Relaxed structures: Fm-3m TiC(100) on Fd-3m MgSc2S4(100)

13 cells of TiC(100) on 2 of MgSc2S4(100), with [05-1] along [001]; the film is strained by −3.6% and −3.6% in the plane and +1.8% along its normal. The learned potential PET-MAD placed the film on the substrate, for up to three pairs of terminations. DFT then relaxed up to 6 Å on each side of the interface, with the rest of the substrate held and the rest of the film rigid, and the same atoms of each slab alone.

The interface (78 C, 14 Mg, 56 S, 28 Sc and 78 Ti atoms), relaxed in r2SCAN+rVV10:
254
Lattice="7.5195 7.5195 0 -7.5195 7.5195 0 0 0 46.08" pbc="T T F"
S -1.888 7.897 6.898
S 5.631 7.897 6.898
S -5.744 9.232 7.633
S 1.776 9.232 7.633
Sc -3.788 7.882 8.188
Sc 3.732 7.882 8.188
Mg -0.104 0.268 8.41
Mg -0.104 7.788 8.41
S -3.85 5.584 9.572
S 3.67 5.584 9.572
Sc 1.825 3.394 9.668
Sc 1.825 10.914 9.668
S 0.039 5.493 9.818
S 0.039 13.012 9.818
S -0.241 2.042 10.14
Sc -1.929 3.922 10.136
S -3.604 9.484 10.145
S 3.916 9.484 10.145
S -0.241 9.561 10.14
Sc -1.929 11.442 10.136
Mg -3.708 7.317 11.389
Mg 3.811 7.317 11.389
S 1.825 3.767 12.361
S 1.825 11.287 12.361
Sc 0.117 5.681 12.507
Sc 0.116 13.201 12.507
Sc 0.025 1.949 12.615
S -1.723 3.899 12.591
Sc 0.025 9.469 12.615
S -1.723 11.418 12.591
S -1.689 7.513 12.679
S 5.83 7.513 12.679
S -5.733 7.566 12.664
S 1.787 7.566 12.664
Mg -3.76 3.76 13.901
Mg 3.76 3.76 13.901
S 0 1.769 15.152
S 0 5.751 15.152
Sc -5.64 7.519 15.23
Sc -1.88 7.519 15.23
Sc 1.88 7.519 15.23
Sc 5.64 7.519 15.23
S 0 9.288 15.152
S 0 13.27 15.152
S -3.76 5.751 15.309
S 3.76 5.751 15.309
S -3.76 9.289 15.309
S 3.76 9.289 15.309
Mg 0 3.76 16.559
Mg 0 11.279 16.559
S -5.529 7.519 17.81
S -1.991 7.519 17.81
S 1.991 7.519 17.81
S 5.529 7.519 17.81
Sc -3.76 5.64 17.889
Sc 3.76 5.64 17.889
Sc -3.76 9.399 17.889
Sc 3.76 9.399 17.889
S -1.991 3.76 17.967
S 1.991 3.76 17.967
S -1.991 11.279 17.967
S 1.991 11.279 17.967
Mg 0 0 19.218
Mg 0 7.52 19.218
S -3.763 5.516 20.431
S 3.779 5.521 20.431
S -0.019 2.057 20.499
Sc 1.844 3.842 20.512
S 3.752 9.552 20.482
Sc -1.884 3.817 20.553
S 0.027 9.545 20.578
S -3.714 9.552 20.574
Sc 1.881 11.328 20.586
Sc -1.826 11.355 20.559
S -0.03 5.598 20.678
S 0.027 13.106 20.68
Mg -3.564 7.405 21.829
Mg 3.802 7.477 21.779
Sc -0.009 1.951 22.958
S 1.762 3.804 22.976
Sc 0.042 9.435 23.045
S -5.651 7.694 23.141
S -1.785 3.793 23.167
S -1.668 11.343 23.154
S 1.833 11.263 23.196
Sc -0.002 5.719 23.346
S 5.628 7.809 23.32
Sc 0.042 13.337 23.348
S 1.947 7.646 23.421
S -1.75 7.715 23.422
Mg -3.684 9.971 23.462
Mg 3.841 9.83 23.933
S 0.444 5.371 25.665
Sc 2.594 6.387 25.747
S -4.411 9.89 25.693
S 0.084 13.802 25.652
Sc -5.461 7.747 25.808
S 3.235 8.827 26.286
C 2.797 6.276 27.93
C -5.845 8.015 27.999
C -3.545 4.565 28.148
C -2.976 7.447 28.103
C 6.288 8.606 28.14
C 3.402 9.202 28.051
C 0.486 9.774 28.148
C -0.666 3.966 28.185
Ti 1.046 5.124 28.212
C 5.696 5.706 28.16
C -0.104 6.912 28.225
Ti 4.577 7.434 28.226
Ti -4.112 9.215 28.19
C -2.383 10.36 28.19
C 1.107 12.634 28.23
Ti -0.074 14.373 28.155
Ti 0.497 2.25 28.288
Ti -2.355 2.844 28.29
C 2.206 3.418 28.262
Ti 3.973 4.546 28.287
Ti -1.82 5.72 28.269
Ti 1.602 8.044 28.272
Ti -1.242 8.619 28.287
Ti 2.217 10.954 28.288
Ti -0.659 11.495 28.285
Ti -4.683 6.27 28.359
C 4.54 7.45 30.336
C 0.499 2.234 30.374
C -2.395 2.816 30.369
Ti 2.234 3.404 30.418
Ti -0.653 3.985 30.442
C 3.966 4.568 30.372
C 1.077 5.145 30.383
C -1.815 5.717 30.381
Ti 5.708 5.719 30.421
C -4.702 6.298 30.398
Ti 2.807 6.294 30.448
Ti -0.081 6.867 30.426
Ti -2.975 7.461 30.45
Ti -5.863 8.03 30.445
C 1.663 8.029 30.361
C -1.244 8.613 30.388
Ti 6.293 8.595 30.418
C -4.132 9.182 30.381
Ti 3.391 9.176 30.441
Ti 0.496 9.768 30.448
Ti -2.397 10.339 30.435
C 2.241 10.91 30.378
C -0.659 11.502 30.386
Ti 1.067 12.662 30.439
C -0.073 14.392 30.366
Ti -3.541 4.551 30.455
Ti 0.5 2.245 32.608
Ti -2.389 2.82 32.61
C 2.233 3.402 32.595
C -0.658 3.978 32.582
C -3.548 4.557 32.585
Ti 3.971 4.56 32.606
Ti 1.079 5.137 32.603
Ti -1.814 5.716 32.61
C 5.704 5.719 32.58
Ti -4.707 6.293 32.618
C 2.813 6.296 32.572
C -0.078 6.876 32.592
Ti 4.551 7.45 32.608
C -2.971 7.452 32.586
C -5.864 8.029 32.58
Ti 1.654 8.03 32.613
Ti -1.235 8.607 32.609
C 6.282 8.605 32.579
Ti -4.13 9.19 32.605
C 3.393 9.182 32.572
C 0.5 9.764 32.582
C -2.395 10.346 32.588
Ti 2.235 10.922 32.609
Ti -0.66 11.501 32.608
C 1.08 12.655 32.59
Ti -0.08 14.393 32.603
C 0.498 2.246 34.799
C -2.394 2.825 34.799
Ti 2.235 3.402 34.783
Ti -0.657 3.98 34.783
Ti -3.549 4.559 34.783
C 3.969 4.56 34.799
C 1.077 5.138 34.799
C -1.815 5.717 34.799
Ti 5.706 5.715 34.783
C -4.707 6.295 34.799
Ti 2.814 6.294 34.783
Ti -0.078 6.872 34.783
Ti -2.971 7.451 34.783
C 4.547 7.452 34.799
Ti -5.863 8.029 34.783
C 1.655 8.03 34.799
C -1.237 8.609 34.799
Ti 6.284 8.608 34.783
C -4.129 9.187 34.799
Ti 3.392 9.186 34.783
Ti 0.5 9.764 34.783
Ti -2.392 10.343 34.783
C 2.234 10.923 34.799
C -0.659 11.501 34.799
Ti 1.078 12.657 34.783
C -0.08 14.393 34.799
Ti 0.5 2.246 36.96
Ti -2.392 2.824 36.96
C 2.234 3.402 36.986
C -0.658 3.981 36.986
C -3.551 4.559 36.986
Ti 3.971 4.559 36.96
Ti 1.079 5.138 36.96
Ti -1.813 5.716 36.96
C 5.704 5.716 36.986
Ti -4.705 6.295 36.96
C 2.812 6.294 36.986
C -0.08 6.873 36.986
C -2.972 7.451 36.986
Ti 4.549 7.452 36.96
C -5.864 8.03 36.986
Ti 1.657 8.03 36.96
Ti -1.235 8.608 36.96
C 6.283 8.608 36.986
Ti -4.127 9.187 36.96
C 3.391 9.186 36.986
C 0.499 9.765 36.986
C -2.394 10.343 36.986
Ti 2.236 10.922 36.96
Ti -0.656 11.501 36.96
C 1.077 12.657 36.986
Ti -0.078 14.393 36.96
Ti 2.235 3.402 39.091
Ti -0.657 3.981 39.091
Ti -3.549 4.559 39.091
Ti 5.705 5.716 39.091
Ti 2.813 6.294 39.091
Ti -0.079 6.873 39.091
Ti -2.971 7.451 39.091
Ti -5.863 8.03 39.091
Ti 6.284 8.608 39.091
Ti 3.392 9.187 39.091
Ti 0.5 9.765 39.091
Ti -2.392 10.344 39.091
Ti 1.078 12.657 39.091
C 0.5 2.246 39.21
C -2.392 2.825 39.21
C 3.97 4.56 39.21
C 1.078 5.138 39.21
C -1.814 5.717 39.21
C -4.706 6.295 39.21
C 4.549 7.452 39.21
C 1.657 8.03 39.21
C -1.235 8.609 39.21
C -4.128 9.187 39.21
C 2.235 10.923 39.21
C -0.657 11.501 39.21
C -0.078 14.393 39.21

The strained slab of Fm-3m TiC(100) alone (78 C and 78 Ti atoms), relaxed in r2SCAN+rVV10:
156
Lattice="7.5195 7.5195 0 -7.5195 7.5195 0 0 0 25.6" pbc="T T F"
C 2.25 3.403 7.249
C -0.642 3.981 7.249
C -3.534 4.56 7.249
C 2.828 6.295 7.249
C -0.064 6.873 7.249
C -2.956 7.452 7.249
C -5.848 8.03 7.249
C 6.299 8.609 7.249
C 3.407 9.187 7.249
C 0.515 9.766 7.249
C -2.377 10.344 7.249
C 1.093 12.658 7.249
C -1.799 13.236 7.249
Ti 0.514 2.246 7.382
Ti -2.378 2.825 7.382
Ti 3.985 4.56 7.382
Ti 1.093 5.138 7.382
Ti -1.799 5.717 7.382
Ti -4.691 6.295 7.382
Ti 4.563 7.452 7.382
Ti 1.671 8.03 7.382
Ti -1.221 8.609 7.382
Ti -4.113 9.187 7.382
Ti 2.25 10.922 7.382
Ti -0.642 11.501 7.382
Ti -0.064 14.393 7.382
C 0.515 2.246 9.489
C -2.377 2.824 9.489
Ti 2.25 3.403 9.543
Ti -0.642 3.981 9.543
Ti -3.534 4.56 9.543
C 3.985 4.56 9.489
C 1.093 5.138 9.489
C -1.799 5.717 9.489
C -4.691 6.295 9.489
Ti 2.828 6.295 9.543
Ti -0.064 6.873 9.543
Ti -2.956 7.452 9.543
C 4.563 7.452 9.489
Ti -5.848 8.03 9.543
C 1.671 8.03 9.489
C -1.221 8.609 9.489
Ti 6.299 8.609 9.543
C -4.113 9.187 9.489
Ti 3.407 9.187 9.543
Ti 0.515 9.766 9.543
Ti -2.377 10.344 9.543
C 2.25 10.922 9.489
C -0.642 11.501 9.489
Ti 1.093 12.658 9.543
Ti -1.799 13.236 9.543
C -0.064 14.393 9.489
Ti 0.515 2.246 11.714
Ti -2.377 2.824 11.714
C 2.25 3.403 11.691
C -0.642 3.981 11.691
C -3.534 4.56 11.691
Ti 3.985 4.56 11.714
Ti 1.093 5.138 11.714
Ti -1.799 5.716 11.714
Ti -4.691 6.295 11.714
C 2.828 6.295 11.691
C -0.064 6.873 11.691
C -2.956 7.452 11.691
Ti 4.564 7.452 11.714
C -5.848 8.03 11.691
Ti 1.672 8.03 11.714
Ti -1.221 8.609 11.714
C 6.299 8.609 11.691
Ti -4.113 9.187 11.714
C 3.407 9.187 11.691
C 0.515 9.765 11.691
C -2.377 10.344 11.691
Ti 2.25 10.922 11.714
Ti -0.642 11.501 11.714
C 1.093 12.658 11.691
C -1.799 13.236 11.691
Ti -0.064 14.393 11.714
C 0.514 2.247 13.907
C -2.378 2.825 13.907
Ti 2.251 3.402 13.891
Ti -0.641 3.981 13.891
Ti -3.534 4.559 13.891
C 3.984 4.56 13.907
C 1.092 5.139 13.907
C -1.8 5.717 13.907
C -4.692 6.296 13.907
Ti 2.829 6.294 13.891
Ti -0.063 6.873 13.891
Ti -2.955 7.451 13.891
C 4.563 7.452 13.907
Ti -5.847 8.03 13.891
C 1.671 8.031 13.907
C -1.221 8.609 13.907
Ti 6.3 8.608 13.891
C -4.114 9.188 13.907
Ti 3.408 9.186 13.891
Ti 0.515 9.765 13.891
Ti -2.377 10.343 13.891
C 2.249 10.923 13.907
C -0.643 11.502 13.907
Ti 1.094 12.657 13.891
Ti -1.798 13.235 13.891
C -0.065 14.394 13.907
Ti 0.516 2.246 16.067
Ti -2.376 2.825 16.067
C 2.249 3.402 16.093
C -0.643 3.981 16.093
C -3.535 4.559 16.093
Ti 3.986 4.56 16.067
Ti 1.094 5.138 16.067
Ti -1.798 5.717 16.067
Ti -4.69 6.295 16.067
C 2.828 6.295 16.093
C -0.064 6.873 16.093
C -2.957 7.452 16.093
Ti 4.565 7.452 16.067
C -5.849 8.03 16.093
Ti 1.673 8.03 16.067
Ti -1.219 8.609 16.067
C 6.298 8.608 16.093
Ti -4.112 9.187 16.067
C 3.406 9.187 16.093
C 0.514 9.765 16.093
C -2.378 10.344 16.093
Ti 2.251 10.923 16.067
Ti -0.641 11.501 16.067
C 1.092 12.657 16.093
C -1.8 13.236 16.093
Ti -0.063 14.393 16.067
Ti 2.25 3.403 18.198
Ti -0.642 3.981 18.198
Ti -3.534 4.56 18.198
Ti 2.829 6.295 18.198
Ti -0.063 6.873 18.198
Ti -2.955 7.452 18.198
Ti -5.848 8.03 18.198
Ti 6.299 8.609 18.198
Ti 3.407 9.187 18.198
Ti 0.515 9.765 18.198
Ti -2.377 10.344 18.198
Ti 1.093 12.658 18.198
Ti -1.799 13.236 18.198
C 0.515 2.247 18.317
C -2.377 2.825 18.317
C 3.986 4.56 18.317
C 1.094 5.139 18.317
C -1.798 5.717 18.317
C -4.69 6.296 18.317
C 4.564 7.452 18.317
C 1.672 8.031 18.317
C -1.22 8.609 18.317
C -4.112 9.188 18.317
C 2.251 10.923 18.317
C -0.641 11.502 18.317
C -0.063 14.394 18.317
